Relaxed point defects in Sc3NHf (P-3m1)

Each is one defect in a periodic cell, named by the atoms that it adds and removes. Nearby atoms may have rearranged, and its site needn't be the most stable one. Unless it was free, the lattice is the bulk crystal's, which may come from another functional.

One interstitial He atom (HeHf28N28Sc84, net moment 0.6 μB), relaxed in r2SCAN with the lattice free:
141
Lattice="1.6092 8.3617 0 -8.046 -2.7872 0 0 0 42.2301" pbc="T T T"
N -6.448 -1.863 1.334
N -4.828 0.929 1.322
N -1.599 0.922 1.334
N -6.436 3.729 1.334
N -3.206 3.705 1.311
N 0.004 3.733 1.311
N -1.625 6.498 1.311
Sc -4.846 -0.932 2.498
Sc -3.207 1.844 2.498
Sc -6.43 1.875 2.498
Sc 0 1.927 2.467
Sc -4.768 4.612 2.467
Sc -1.609 4.645 2.489
Sc -0.059 7.398 2.467
He 0 0 3.252
Sc -6.444 0.004 5.415
Sc -3.218 -0.008 5.415
Sc -4.821 2.791 5.415
Sc -1.604 2.782 5.408
Sc -3.225 5.572 5.408
Sc 0.002 5.582 5.408
Sc 0 0 5.524
Hf -4.83 -0.929 7.937
Hf -6.436 1.86 7.937
Hf -3.218 1.856 7.937
Hf -0.001 1.87 7.949
Hf -4.817 4.64 7.949
Hf -1.609 4.645 7.941
Hf -0.01 7.426 7.949
Sc -6.437 0.001 10.571
Sc -3.219 0 10.571
Sc 0 0 10.573
Sc -4.827 2.787 10.571
Sc -1.612 2.788 10.569
Sc -3.216 5.577 10.569
Sc 0.001 5.571 10.569
Hf -6.437 -1.859 13.194
Hf -4.828 0.929 13.195
Hf -1.609 0.93 13.194
Hf -6.438 3.716 13.194
Hf -3.218 3.716 13.195
Hf 0 3.717 13.195
Hf -1.609 6.503 13.195
Sc -6.437 0 15.713
Sc -3.219 0 15.713
Sc 0 0 15.714
Sc -4.827 2.787 15.713
Sc -1.608 2.787 15.713
Sc -3.219 5.574 15.713
Sc 0 5.575 15.713
Sc -6.437 -1.858 18.622
Sc -4.828 0.929 18.621
Sc -1.609 0.929 18.622
Sc -6.437 3.716 18.622
Sc -3.218 3.716 18.621
Sc 0 3.716 18.621
Sc -1.609 6.503 18.621
N -4.828 -0.929 19.789
N -6.437 1.858 19.789
N -3.218 1.858 19.789
N 0 1.858 19.79
N -4.828 4.645 19.79
N -1.609 4.645 19.79
N 0 7.433 19.79
Sc -6.437 0 21.12
Sc -3.218 0 21.12
Sc 0 0 21.12
Sc -4.828 2.787 21.12
Sc -1.609 2.787 21.12
Sc -3.218 5.574 21.12
Sc 0 5.574 21.12
N -6.437 -1.858 22.45
N -4.828 0.929 22.45
N -1.609 0.929 22.45
N -6.437 3.716 22.45
N -3.218 3.716 22.45
N 0 3.716 22.45
N -1.609 6.504 22.45
Sc -4.828 -0.929 23.619
Sc -6.437 1.858 23.619
Sc -3.218 1.858 23.619
Sc 0 1.858 23.619
Sc -4.828 4.645 23.619
Sc -1.609 4.645 23.618
Sc 0 7.433 23.619
Sc -6.437 0 26.527
Sc -3.218 0 26.527
Sc 0 0 26.527
Sc -4.828 2.787 26.527
Sc -1.609 2.787 26.527
Sc -3.218 5.574 26.527
Sc 0 5.574 26.527
Hf -4.828 -0.929 29.045
Hf -6.437 1.858 29.045
Hf -3.219 1.858 29.045
Hf 0 1.858 29.045
Hf -4.828 4.646 29.045
Hf -1.609 4.645 29.045
Hf 0 7.433 29.045
Sc -6.437 0 31.67
Sc -3.218 0 31.67
Sc 0 0 31.671
Sc -4.828 2.787 31.67
Sc -1.609 2.787 31.669
Sc -3.218 5.575 31.669
Sc 0 5.574 31.669
Hf -6.437 -1.858 34.294
Hf -4.828 0.929 34.296
Hf -1.609 0.929 34.294
Hf -6.437 3.716 34.294
Hf -3.218 3.716 34.294
Hf 0 3.716 34.294
Hf -1.609 6.503 34.294
Sc -6.436 0 36.814
Sc -3.219 0 36.814
Sc 0 0 36.816
Sc -4.828 2.787 36.814
Sc -1.609 2.787 36.813
Sc -3.218 5.574 36.813
Sc 0 5.574 36.813
Sc -6.439 -1.857 39.723
Sc -4.828 0.929 39.714
Sc -1.609 0.926 39.723
Sc -6.434 3.718 39.723
Sc -3.221 3.717 39.717
Sc 0.001 3.714 39.717
Sc -1.608 6.506 39.717
N -4.828 -0.93 40.893
N -6.437 1.858 40.893
N -3.218 1.859 40.893
N 0 1.858 40.89
N -4.828 4.645 40.89
N -1.609 4.645 40.889
N 0 7.433 40.89
Sc -6.433 0.007 42.218
Sc -3.226 0 42.218
Sc 0 0 42.225
Sc -4.824 2.781 42.218
Sc -1.612 2.788 42.215
Sc -3.216 5.576 42.215
Sc 0.001 5.571 42.215
